Relaxed structures from a DFT study of N2O adsorbed on amorphous Al2O3 with 7.2 OH per nm²

They can include metastable forms and reference structures, such as a clean host or a free molecule. Learned potentials proposed many of the starting structures, and made any amorphous part.

A slab (Al36H14N2O62), relaxed in r2SCAN+rVV10 with the first 52 atoms held:
114
Lattice="10.3634 0 0 -0.0736 10.699 0 0 0 29" pbc="T T F"
H 0.559 4.656 5
H 9.607 0.713 5.199
H 5.632 10.403 5.731
O 0.467 5.129 5.829
O 9.748 10.666 5.761
H 9.216 6.821 6.071
O 5.081 10.394 6.52
H 5.85 3.325 6.611
H 1.074 0.032 6.696
O 8.667 6.339 6.703
O 9.895 2.857 6.856
O 7.309 9.059 6.923
O 7.394 1.112 7.008
O 5.21 2.731 7.013
O 2.407 3.369 7.13
Al 9.449 4.684 7.081
Al 1.776 5.05 7.104
O 2.843 6.349 7.106
Al 8.641 10.293 7.097
O 1.708 0.529 7.281
Al 1.059 2.227 7.485
Al 5.694 1.061 7.626
O 7.882 4.029 7.639
O 9.609 8.793 7.656
Al 8.473 2.212 7.85
Al 5.698 9.097 7.78
Al 8.071 7.673 7.858
O 3.776 9.044 8.201
Al 3.864 3.176 8.336
O 0.419 4.942 8.326
O 9.387 0.712 8.424
Al 3.141 7.388 8.432
O 4.031 1.361 8.509
O 6.329 7.542 8.528
Al 2.936 10.63 8.5
O 5.972 10.427 8.972
Al 6.879 4.149 9.114
O 0.801 2.328 9.245
O 5.134 4.168 9.174
Al 10.305 8.272 9.16
O 1.593 7.613 9.329
O 9.011 7.104 9.36
O 7.605 2.534 9.503
O 2.728 4.054 9.619
Al 0.226 0.58 9.739
O 4.096 6.629 9.674
Al 0.954 4.024 9.782
O 1.936 10.629 9.955
O 7.274 5.504 10.122
Al 5.875 6.843 10.183
O 9.971 9.604 10.252
Al 4.009 4.947 10.604
Al 5.886 10.119 10.639
Al 8.891 5.933 10.7
O 10.056 4.546 10.954
Al 8.014 1.817 11.089
Al 1.991 7.27 11.082
O 9.743 1.324 11.223
O 6.373 8.449 11.191
O 4.387 10.54 11.49
O 6.886 0.553 11.575
O 2.477 5.652 11.569
O 5.236 5.971 11.619
O 0.274 7.428 11.667
Al 2.555 10.401 11.686
O 4.507 3.572 11.778
Al 10.098 9.129 11.897
O 2.737 8.536 12.059
O 7.626 3.118 12.183
O 2.306 1.431 12.313
O 8.614 5.931 12.507
O 0.883 10.225 12.54
Al 0.407 1.207 12.725
Al 3.488 2.586 12.844
Al 6.007 3.335 12.785
Al 9.679 4.365 12.812
Al 7.067 8.51 12.871
Al 5.357 0.238 13.029
O 8.818 8.618 12.956
Al 2.268 5.359 13.312
Al 5.131 6.142 13.323
O 0.3 2.917 13.353
O 5.069 1.909 13.498
O 0.548 5.516 13.536
Al 9.96 7.045 13.458
H 1.251 3.254 13.67
O 2.614 3.742 13.8
O 6.49 7.148 13.802
O 6.628 9.996 13.779
O 6.047 4.718 13.918
O 3.497 6.569 13.88
Al 2.858 8.335 13.926
O 3.918 9.958 13.89
O 9.428 0.914 13.971
Al 7.643 5.636 14.09
O 0.993 8.04 14.182
O 8.653 4.146 14.337
Al 8.038 10.654 14.665
Al 9.152 2.524 14.867
O 8.855 6.75 14.939
H 3.929 10.053 14.858
H 0.885 8.254 15.118
O 7.586 1.572 15.334
H 8.562 7.597 15.337
N 2.14 0.919 15.587
O 3 8.616 15.693
O 8.435 9.409 15.802
H 6.961 1.791 16.025
N 1.482 0.307 16.261
O 10.056 2.537 16.328
H 3.097 7.867 16.281
H 9.072 9.617 16.488
H 0.159 3.332 16.581
O 0.722 10.362 16.968

A slab (Al36H14N2O62), relaxed in r2SCAN+rVV10 with the first 52 atoms held:
114
Lattice="10.3634 0 0 -0.0736 10.699 0 0 0 29" pbc="T T F"
H 0.559 4.656 5
H 9.607 0.713 5.199
H 5.632 10.403 5.731
O 0.467 5.129 5.829
O 9.748 10.666 5.761
H 9.216 6.821 6.071
O 5.081 10.394 6.52
H 5.85 3.325 6.611
H 1.074 0.032 6.696
O 8.667 6.339 6.703
O 9.895 2.857 6.856
O 7.309 9.059 6.923
O 7.394 1.112 7.008
O 5.21 2.731 7.013
O 2.407 3.369 7.13
Al 9.449 4.684 7.081
Al 1.776 5.05 7.104
O 2.843 6.349 7.106
Al 8.641 10.293 7.097
O 1.708 0.529 7.281
Al 1.059 2.227 7.485
Al 5.694 1.061 7.626
O 7.882 4.029 7.639
O 9.609 8.793 7.656
Al 8.473 2.212 7.85
Al 5.698 9.097 7.78
Al 8.071 7.673 7.858
O 3.776 9.044 8.201
Al 3.864 3.176 8.336
O 0.419 4.942 8.326
O 9.387 0.712 8.424
Al 3.141 7.388 8.432
O 4.031 1.361 8.509
O 6.329 7.542 8.528
Al 2.936 10.63 8.5
O 5.972 10.427 8.972
Al 6.879 4.149 9.114
O 0.801 2.328 9.245
O 5.134 4.168 9.174
Al 10.305 8.272 9.16
O 1.593 7.613 9.329
O 9.011 7.104 9.36
O 7.605 2.534 9.503
O 2.728 4.054 9.619
Al 0.226 0.58 9.739
O 4.096 6.629 9.674
Al 0.954 4.024 9.782
O 1.936 10.629 9.955
O 7.274 5.504 10.122
Al 5.875 6.843 10.183
O 9.971 9.604 10.252
Al 4.009 4.947 10.604
Al 5.887 10.12 10.639
Al 8.891 5.933 10.699
O 10.055 4.546 10.953
Al 8.017 1.817 11.089
Al 1.99 7.268 11.082
O 9.745 1.322 11.226
O 6.373 8.449 11.191
O 4.388 10.539 11.488
O 6.886 0.555 11.573
O 2.477 5.651 11.57
O 5.235 5.972 11.62
O 0.272 7.426 11.667
Al 2.555 10.399 11.687
O 4.51 3.571 11.773
Al 10.096 9.127 11.896
O 2.737 8.534 12.058
O 7.631 3.119 12.184
O 2.306 1.43 12.315
O 8.612 5.93 12.507
O 0.883 10.22 12.54
Al 0.408 1.201 12.731
Al 3.488 2.588 12.836
Al 6.009 3.335 12.784
Al 9.672 4.361 12.809
Al 7.065 8.509 12.872
Al 5.352 0.239 13.028
O 8.816 8.618 12.957
Al 2.265 5.357 13.313
Al 5.129 6.142 13.323
O 0.295 2.914 13.353
O 5.068 1.911 13.497
O 0.544 5.511 13.535
Al 9.958 7.041 13.457
H 1.242 3.251 13.671
O 2.616 3.74 13.799
O 6.488 7.148 13.803
O 6.622 9.997 13.777
O 6.045 4.718 13.918
O 3.494 6.569 13.882
Al 2.854 8.338 13.924
O 3.904 9.97 13.883
O 9.427 0.908 13.976
Al 7.64 5.635 14.091
O 0.991 8.036 14.181
O 8.649 4.144 14.338
Al 8.032 10.651 14.669
H 3.891 10.081 14.85
Al 9.155 2.523 14.867
O 8.853 6.748 14.939
H 0.891 8.235 15.121
O 7.592 1.57 15.345
H 8.556 7.597 15.333
O 2.008 0.835 15.453
O 2.991 8.624 15.69
O 8.406 9.394 15.801
H 6.959 1.794 16.026
N 1.352 0.255 16.24
O 10.077 2.551 16.318
H 3.115 7.883 16.281
H 9.002 9.588 16.528
H 0.166 3.358 16.56
N 0.661 10.389 16.988

A slab (Al36H14N2O62), relaxed in r2SCAN+rVV10 with the first 52 atoms held:
114
Lattice="10.3634 0 0 -0.0736 10.699 0 0 0 29" pbc="T T F"
H 0.559 4.656 5
H 9.607 0.713 5.199
H 5.632 10.403 5.731
O 0.467 5.129 5.829
O 9.748 10.666 5.761
H 9.216 6.821 6.071
O 5.081 10.394 6.52
H 5.85 3.325 6.611
H 1.074 0.032 6.696
O 8.667 6.339 6.703
O 9.895 2.857 6.856
O 7.309 9.059 6.923
O 7.394 1.112 7.008
O 5.21 2.731 7.013
O 2.407 3.369 7.13
Al 9.449 4.684 7.081
Al 1.776 5.05 7.104
O 2.843 6.349 7.106
Al 8.641 10.293 7.097
O 1.708 0.529 7.281
Al 1.059 2.227 7.485
Al 5.694 1.061 7.626
O 7.882 4.029 7.639
O 9.609 8.793 7.656
Al 8.473 2.212 7.85
Al 5.698 9.097 7.78
Al 8.071 7.673 7.858
O 3.776 9.044 8.201
Al 3.864 3.176 8.336
O 0.419 4.942 8.326
O 9.387 0.712 8.424
Al 3.141 7.388 8.432
O 4.031 1.361 8.509
O 6.329 7.542 8.528
Al 2.936 10.63 8.5
O 5.972 10.427 8.972
Al 6.879 4.149 9.114
O 0.801 2.328 9.245
O 5.134 4.168 9.174
Al 10.305 8.272 9.16
O 1.593 7.613 9.329
O 9.011 7.104 9.36
O 7.605 2.534 9.503
O 2.728 4.054 9.619
Al 0.226 0.58 9.739
O 4.096 6.629 9.674
Al 0.954 4.024 9.782
O 1.936 10.629 9.955
O 7.274 5.504 10.122
Al 5.875 6.843 10.183
O 9.971 9.604 10.252
Al 4.009 4.947 10.604
Al 5.887 10.124 10.642
Al 8.892 5.934 10.7
O 10.054 4.546 10.953
Al 8.014 1.818 11.089
Al 1.989 7.268 11.083
O 9.743 1.331 11.209
O 6.372 8.448 11.185
O 4.388 10.529 11.505
O 6.891 0.552 11.577
O 2.475 5.648 11.567
O 5.233 5.972 11.621
O 0.266 7.42 11.661
Al 2.55 10.397 11.69
O 4.512 3.569 11.771
Al 10.096 9.122 11.897
O 2.731 8.534 12.067
O 7.63 3.124 12.181
O 2.306 1.428 12.321
O 8.61 5.927 12.512
O 0.875 10.227 12.535
Al 0.393 1.208 12.71
Al 3.49 2.588 12.831
Al 6.01 3.332 12.785
Al 9.672 4.361 12.81
Al 7.064 8.501 12.861
Al 5.336 0.23 13.05
O 8.814 8.616 12.959
O 0.301 2.915 13.341
Al 2.265 5.353 13.31
Al 5.126 6.14 13.326
O 5.066 1.909 13.497
O 0.546 5.514 13.534
Al 9.953 7.037 13.458
H 1.246 3.25 13.658
O 2.619 3.736 13.798
O 6.487 7.146 13.799
O 6.612 9.98 13.78
O 9.39 0.923 13.918
O 6.043 4.715 13.918
O 3.487 6.567 13.875
Al 2.841 8.335 13.938
O 3.865 9.994 13.916
Al 7.637 5.627 14.098
O 0.973 8.048 14.174
O 8.654 4.138 14.343
Al 8.029 10.662 14.646
Al 9.16 2.512 14.863
O 8.851 6.739 14.942
H 3.861 10.128 14.879
H 0.799 8.414 15.049
O 7.594 1.568 15.345
H 8.564 7.578 15.353
O 3.013 8.584 15.698
O 8.482 9.433 15.791
H 6.976 1.753 16.052
O 10.111 2.448 16.288
H 2.9 7.825 16.271
H 9.005 9.699 16.55
H 0.306 3.178 16.55
O 5.527 10.151 16.627
N 5.696 8.988 16.759
N 5.86 7.886 16.888
